Relaxed structures from a DFT study of these cases:
- a Ga dangling bond (backed by two As and one O) near the interface of Al2O3 on Ga-terminated GaAs(001)
- a Ga dangling bond (backed by two As and one O) with added Cl near the interface of Al2O3 on Ga-terminated GaAs(001)

They can include metastable forms and reference structures, such as a clean host or a free molecule. Learned potentials proposed many of the starting structures, and made any amorphous part.

A periodic cell (Al56As48ClGa56HO95), relaxed in r2SCAN:
257
Lattice="11.3358 0 0 0 11.3358 0 -0.0466 0.1965 31.2178" pbc="T T T"
Ga 8.179 2.727 0.11
Ga 10.881 6.208 0.067
O 1.782 4.104 0.154
Ga 8.612 8.72 0.17
Ga 5.149 0.521 0.44
Ga 5.73 5.399 0.374
Ga 2.512 8.819 0.44
Ga 0.208 11.178 0.704
Ga 2.778 2.826 0.882
As 9.768 4.306 1.389
As 7.022 7.221 1.475
As 1.265 7.109 1.62
As 4.13 10.06 1.749
As 6.932 1.483 1.792
As 9.779 10.023 1.846
As 4.294 4.319 1.962
As 1.386 1.366 2.149
Ga 8.429 5.717 2.935
Ga 5.61 8.558 3.034
Ga 11.148 2.989 3.051
Ga 2.697 5.75 3.12
Ga 11.262 8.523 3.144
Ga 8.338 0.066 3.224
Ga 5.709 2.937 3.331
Ga 2.849 11.327 3.425
As 9.785 1.548 4.533
As 1.29 4.318 4.523
As 9.814 7.091 4.49
As 4.15 7.189 4.491
As 7.107 4.419 4.591
As 1.313 9.912 4.638
As 6.959 9.935 4.574
As 4.257 1.498 4.691
Ga 11.227 0.093 5.938
Ga 5.578 5.778 5.932
Ga 8.424 8.521 5.944
Ga 2.728 2.915 5.98
Ga 8.441 2.942 6.009
Ga 11.243 5.734 5.96
Ga 2.765 8.537 6.014
Ga 5.624 0.043 6.063
As 9.836 9.979 7.343
As 1.318 1.476 7.381
As 7.038 1.504 7.415
As 4.175 4.346 7.355
As 9.856 4.329 7.414
As 1.33 7.134 7.397
As 6.991 7.151 7.39
As 4.166 9.97 7.42
Ga 2.74 0.058 8.812
Ga 8.457 0.063 8.789
Ga 5.577 2.916 8.794
Ga 11.252 2.893 8.81
Ga 2.771 5.741 8.797
Ga 8.41 5.727 8.808
Ga 5.594 8.57 8.824
Ga 11.26 8.588 8.795
As 4.174 1.479 10.198
As 9.849 1.461 10.231
As 1.353 4.314 10.171
As 6.996 4.313 10.233
As 4.163 7.17 10.23
As 9.824 7.169 10.193
As 1.34 9.981 10.25
As 7.034 10.001 10.19
Ga 8.39 2.844 11.64
Ga 2.736 2.894 11.584
Ga 5.593 5.769 11.636
Ga 11.282 5.75 11.557
Ga 8.42 8.587 11.626
Ga 5.621 11.4 11.604
Ga 11.274 0.077 11.674
Ga 2.762 8.572 11.698
As 9.882 4.296 12.922
As 4.133 4.323 12.958
As 6.977 1.436 13.106
As 1.367 1.516 13.061
As 1.315 7.105 13.056
As 6.969 7.237 13.053
As 4.245 10.014 13.054
As 9.861 9.958 13.059
Ga 8.474 5.743 14.238
Ga 2.877 0.149 14.441
Ga 5.475 2.927 14.404
Ga 11.26 2.966 14.438
Ga 2.764 5.678 14.449
Ga 11.298 8.574 14.497
Ga 8.416 11.294 14.501
Ga 5.531 8.585 14.614
As 6.984 4.421 15.565
As 9.856 1.472 15.793
As 9.822 7.031 15.806
As 1.578 9.947 15.769
As 1.344 4.294 15.947
As 3.99 7.154 15.909
As 4.111 1.632 15.99
As 7.074 9.936 16.09
Ga 8.213 2.879 16.88
Ga 0.214 0.174 16.951
Ga 5.617 5.781 17.049
Ga 5.808 0.386 17.222
Ga 0.151 5.969 17.293
Ga 8.201 7.998 17.333
Ga 2.366 2.709 17.6
Ga 2.648 8.565 17.686
O 6.982 1.775 17.877
O 6.666 7.126 17.935
O 0.898 7.664 17.88
H 5.037 4.678 18.022
O 1.283 1.217 18.159
O 8.696 3.697 18.433
O 11.159 10.393 18.406
O 4.33 8.403 18.62
O 4.781 11.214 18.679
O 9.42 7.991 18.841
Al 11.094 8.685 18.78
O 11.24 5.087 18.893
O 2.806 3.884 18.992
O 2.312 9.952 19.2
Al 7.537 2.428 19.496
Al 5.823 7.615 19.521
Al 1.12 11.273 19.528
Al 10.016 3.878 19.656
Al 4.016 9.738 19.786
Al 4.421 4.038 20.031
Al 5.204 0.77 20.099
O 6.397 3.779 20.079
Al 1.371 4.746 20.076
O 4.951 6.056 20.149
O 6.917 0.753 20.304
O 9.136 2.302 20.285
O 0.339 3.161 20.297
O 1.922 6.565 20.257
O 7.341 6.915 20.396
O 6.078 9.305 20.433
O 4.359 2.226 20.645
Al 8.88 7.685 20.571
O -0.017 8.575 20.553
O 9.041 4.913 20.842
Al 7.229 5.205 20.817
O 10.901 11.279 20.753
O 1.867 0.868 20.943
Al 3.512 6.644 21.029
O 3.854 8.41 21.148
O 8.745 9.375 21.08
Al 7.343 10.509 21.197
O 4.267 11.011 21.174
Al 9.744 1.129 21.339
O 3.192 4.658 21.265
Al 0.607 7.06 21.368
Al 0.909 2.193 21.605
O 0.302 5.289 21.595
Al 10.414 9.789 21.551
Al 3.381 1.216 21.807
O 9.875 7.133 22.039
O 8.566 0.263 22.215
Al 5.053 9.257 22.225
Al 10.001 5.258 22.375
O 6.77 5.228 22.543
O 10.786 1.865 22.591
O 2.228 2.693 22.713
O 6.478 10.336 22.826
O 3.617 6.521 22.912
Al 3.131 4.433 23.004
O 1.07 7.679 22.961
O 6.059 7.878 23.062
O 6.691 2.146 23.277
O 9.028 3.873 23.296
O 10.746 9.668 23.281
O 4.022 0.893 23.442
Al 5.432 6.191 23.392
Al 7.239 3.833 23.562
O 3.756 9.401 23.559
Al 7.647 0.386 23.743
O 4.73 4.31 23.729
Al 2.667 7.914 23.73
Al 10.623 7.619 23.78
Al 9.844 2.472 23.978
O 10.666 5.825 24.005
Al 7.153 8.893 24.093
O 1.51 0.663 24.17
Al 5.335 1.696 24.29
O 2.087 4.405 24.417
Al 0.408 10.65 24.39
Al 3.089 10.893 24.378
Al 1.542 2.571 24.512
O 8.248 10.24 24.554
O 8.755 7.865 24.65
O 8.757 1.428 24.829
O 11.156 3.117 24.922
O 1.774 9.64 24.91
O 5.321 6.283 25.141
O 6.418 0.526 25.203
O 6.931 4.223 25.247
Al 10.83 4.833 25.417
O 2.301 7.127 25.375
O 10.987 8.126 25.53
Al 9.487 9.436 25.472
Al 5.132 4.442 25.593
O 6.084 9.013 25.63
O 4.771 2.624 25.661
O 10.696 10.744 25.777
Al 2.297 5.403 25.863
O 3.945 11.387 25.878
Al 1.307 8.411 26.114
O 2.029 2.345 26.237
O 9.42 5.314 26.338
Al 5.565 10.572 26.319
Al 7.766 1.24 26.399
Al 5.872 7.387 26.36
Al 8.995 7.184 26.5
Al 3.614 1.702 26.58
O 0.801 4.868 26.642
O 3.728 4.887 26.66
Al 7.72 4.656 26.837
O 7.359 6.626 26.823
O 8.156 2.822 27.107
O 8.896 9.004 27.072
Al 0.738 3.047 27.443
O 11.084 1.558 27.525
Al 10.607 11.255 27.453
O 6.535 0.298 27.607
O 4.626 7.342 27.615
O 1.974 8.879 27.646
O 8.91 0.455 27.726
O 5.947 4.587 27.703
O 4.707 9.982 27.899
O 10.012 7.107 28.011
O 10.543 3.711 28.236
Al 4.351 5.64 28.239
O 4.124 1.593 28.255
Al 9.463 2.303 28.262
Al 3.633 8.616 28.298
Al 10.086 5.398 28.447
O 11.028 9.937 28.565
O 8.357 4.999 28.71
Al 5.076 11.514 28.661
Al 9.654 8.722 28.754
O 1.841 3.15 28.861
O 2.063 11.509 28.915
O 2.829 5.777 29.031
Al 1.434 9.93 29.19
Al 7.738 11.498 29.191
Al 6.744 4.875 29.262
Al 2.699 1.685 29.37
O 8.323 1.858 29.734
Al 1.646 4.767 29.727
O 0.041 5.606 29.722
O 8.391 9.871 29.725
O 5.441 5.957 29.788
O 2.963 8.934 29.884
O 6.035 11.511 30.108
Cl 11.022 1.675 30.521
O 9.81 7.847 30.514
O 3.639 1.775 30.913
O 6.799 4.148 30.868
O 1.014 10.032 30.999

A periodic cell (Al56As48ClGa56HO95), relaxed in HSE06:
257
Lattice="11.3358 0 0 0 11.3358 0 -0.0466 0.1965 31.2178" pbc="T T T"
Ga 8.657 8.702 0.135
Ga 8.144 2.717 0.209
O 1.753 4.053 0.213
Ga 2.585 8.79 0.237
Ga 5.813 5.51 0.318
Ga 5.242 0.451 0.474
Ga 0.311 11.135 0.619
Ga 2.886 2.901 0.967
As 9.795 4.277 1.38
As 1.259 7.122 1.469
As 7.08 7.27 1.492
As 4.101 10.041 1.727
As 9.879 9.995 1.789
As 6.964 1.438 1.851
As 4.389 4.439 1.955
As 1.449 1.352 2.08
Ga 8.478 5.734 2.918
Ga 11.213 2.979 3.004
Ga 2.708 5.83 3.042
Ga 5.623 8.596 3.012
Ga 11.313 8.481 3.086
Ga 8.449 0.046 3.21
Ga 5.725 2.955 3.324
Ga 2.874 11.316 3.406
As 9.857 1.554 4.516
As 1.343 4.342 4.464
As 9.859 7.095 4.476
As 4.176 7.214 4.471
As 7.012 9.946 4.547
As 7.152 4.425 4.571
As 1.337 9.894 4.609
As 4.271 1.508 4.671
Ga 11.273 0.085 5.922
Ga 11.289 5.731 5.932
Ga 5.606 5.788 5.901
Ga 8.46 8.524 5.926
Ga 5.67 0.061 6.031
Ga 2.755 2.938 5.954
Ga 8.487 2.944 5.986
Ga 2.802 8.552 6.002
As 4.207 4.358 7.337
As 9.866 9.987 7.331
As 1.353 1.487 7.362
As 7.075 1.518 7.398
As 9.897 4.336 7.397
As 1.365 7.14 7.381
As 7.02 7.157 7.371
As 4.207 9.991 7.4
Ga 2.779 0.075 8.796
Ga 8.487 0.071 8.778
Ga 5.609 2.931 8.777
Ga 11.283 2.897 8.799
Ga 8.441 5.735 8.789
Ga 2.804 5.751 8.786
Ga 5.625 8.581 8.809
Ga 11.291 8.594 8.78
As 4.206 1.496 10.19
As 9.876 1.471 10.226
As 1.381 4.324 10.164
As 7.026 4.326 10.224
As 4.191 7.183 10.222
As 9.851 7.179 10.182
As 1.37 9.995 10.235
As 7.061 10.012 10.184
Ga 11.306 5.761 11.55
Ga 5.647 0.081 11.598
Ga 2.763 2.905 11.582
Ga 8.415 2.856 11.636
Ga 5.621 5.782 11.63
Ga 8.447 8.596 11.62
Ga 11.303 0.086 11.668
Ga 2.784 8.584 11.689
As 9.905 4.31 12.924
As 4.156 4.34 12.96
As 4.264 10.031 13.046
As 1.39 1.528 13.065
As 7 1.453 13.108
As 1.333 7.12 13.056
As 6.994 7.249 13.055
As 9.886 9.968 13.059
Ga 8.496 5.754 14.247
Ga 2.897 0.157 14.445
Ga 5.494 2.942 14.41
Ga 11.285 2.983 14.443
Ga 2.785 5.697 14.452
Ga 11.312 8.58 14.506
Ga 8.44 11.308 14.498
Ga 5.55 8.605 14.602
As 6.996 4.441 15.581
As 9.876 1.489 15.798
As 9.835 7.043 15.828
As 1.585 9.963 15.783
As 4 7.194 15.901
As 4.123 1.645 15.997
As 1.361 4.316 15.96
As 7.09 9.953 16.086
Ga 8.226 2.889 16.894
Ga 0.227 0.193 16.975
Ga 5.62 5.821 17.047
Ga 5.822 0.398 17.231
Ga 0.163 5.981 17.327
Ga 8.202 8.023 17.346
Ga 2.379 2.722 17.609
Ga 2.639 8.591 17.694
O 7.001 1.778 17.887
O 0.899 7.686 17.906
H 5.029 4.746 18.038
O 6.66 7.165 17.952
O 1.293 1.235 18.184
O 11.169 10.412 18.429
O 8.705 3.692 18.457
O 4.309 8.399 18.641
O 4.796 11.23 18.692
Al 11.099 8.707 18.811
O 11.25 5.083 18.922
O 9.422 8.014 18.857
O 2.823 3.887 19.001
O 2.322 9.985 19.215
Al 7.543 2.441 19.5
Al 5.808 7.622 19.54
Al 1.119 11.291 19.553
Al 10.023 3.88 19.683
Al 4.025 9.753 19.789
Al 5.209 0.789 20.11
O 6.382 3.783 20.076
Al 4.378 4.049 20.078
Al 1.373 4.756 20.125
O 4.915 6.059 20.214
O 6.918 0.757 20.317
O 9.128 2.31 20.312
O 0.335 3.174 20.345
O 1.878 6.599 20.285
O 7.336 6.915 20.396
O 6.065 9.31 20.437
Al 8.875 7.693 20.576
O -0.025 8.598 20.585
O 4.348 2.232 20.684
Al 7.221 5.204 20.804
O 10.895 11.281 20.776
O 9.034 4.921 20.856
O 1.852 0.889 20.993
Al 3.464 6.694 21.038
O 8.732 9.373 21.101
O 3.836 8.443 21.157
Al 7.326 10.503 21.201
O 4.276 11.02 21.18
Al 9.732 1.124 21.35
O 3.081 4.658 21.272
Al 0.569 7.076 21.408
O 0.295 5.3 21.643
Al 10.396 9.8 21.588
Al 0.889 2.208 21.661
Al 3.382 1.19 21.813
O 9.881 7.145 22.043
O 8.561 0.24 22.221
Al 5.019 9.271 22.245
Al 9.981 5.272 22.386
O 6.744 5.212 22.518
O 10.758 1.852 22.61
O 2.157 2.744 22.806
O 6.467 10.327 22.837
O 3.541 6.558 22.908
Al 2.977 4.484 23.027
O 1.048 7.688 23.012
O 6.032 7.875 23.038
O 6.666 2.12 23.259
O 9.01 3.864 23.307
Al 5.382 6.189 23.328
O 10.741 9.684 23.322
O 3.978 0.862 23.45
Al 7.219 3.804 23.504
O 4.622 4.382 23.619
O 3.713 9.41 23.591
Al 7.652 0.346 23.749
Al 10.646 7.628 23.82
Al 2.643 7.923 23.786
Al 9.828 2.464 23.988
O 10.626 5.834 24.014
Al 7.128 8.865 24.091
O 1.477 0.682 24.252
Al 5.329 1.626 24.269
Al 3.068 10.901 24.441
O 2.019 4.445 24.543
Al 0.37 10.663 24.47
Al 1.525 2.572 24.591
O 8.235 10.191 24.568
O 8.765 7.815 24.682
O 8.757 1.391 24.821
O 11.149 3.094 24.936
O 1.757 9.693 25.011
O 6.806 4.232 25.146
O 5.285 6.293 25.079
O 6.412 0.5 25.195
Al 5 4.462 25.409
Al 10.861 4.81 25.384
O 4.676 2.653 25.514
O 2.319 7.19 25.462
Al 9.472 9.382 25.499
O 11.013 8.176 25.563
O 6.103 8.96 25.621
O 10.598 10.773 25.82
O 3.978 11.4 25.915
Al 2.234 5.465 25.999
Al 1.325 8.466 26.221
O 2.016 2.299 26.34
O 9.381 5.15 26.311
Al 5.847 7.338 26.338
Al 7.783 1.15 26.397
Al 5.633 10.532 26.36
Al 8.956 7.096 26.495
Al 3.688 1.729 26.582
O 3.739 4.871 26.638
Al 7.598 4.576 26.703
O 0.617 5.244 26.715
O 7.331 6.511 26.816
O 7.912 2.787 26.993
O 8.876 8.909 27.096
Al 10.525 11.1 27.546
O 4.606 7.241 27.58
O 6.677 11.478 27.583
Al 0.842 2.307 27.738
O 9.067 0.704 27.782
O 6.029 4.53 27.779
O 2.053 9.01 27.76
O 4.787 9.841 27.822
O 10.649 3.18 27.916
O 0.702 0.555 27.974
O 9.943 6.915 27.987
Al 10.389 5.165 28.072
O 4.327 1.652 28.2
Al 4.492 5.548 28.25
Al 8.989 2.637 28.391
Al 3.718 8.533 28.375
O 10.986 9.727 28.532
O 8.606 4.508 28.71
Al 9.653 8.547 28.751
Al 4.763 11.291 28.77
Al 1.392 10.366 28.919
O 1.886 2.877 29.037
O 3.011 5.431 29.103
Al 7.628 11.46 29.193
Al 6.934 4.844 29.269
O 2.976 11.3 29.292
Al 3.11 1.729 29.505
O 0.083 5.331 29.569
O 5.672 6.02 29.724
O 8.398 9.859 29.713
O 8.074 1.884 29.778
Al 1.71 4.581 29.762
O 3.523 8.508 30.058
O 5.949 11.402 30.068
O 9.777 7.728 30.456
Cl 10.778 1.607 30.552
O 1.174 10.142 30.728
O 6.922 4.253 30.921
O 3.914 1.953 31.035
Ga 10.836 6.242 31.12
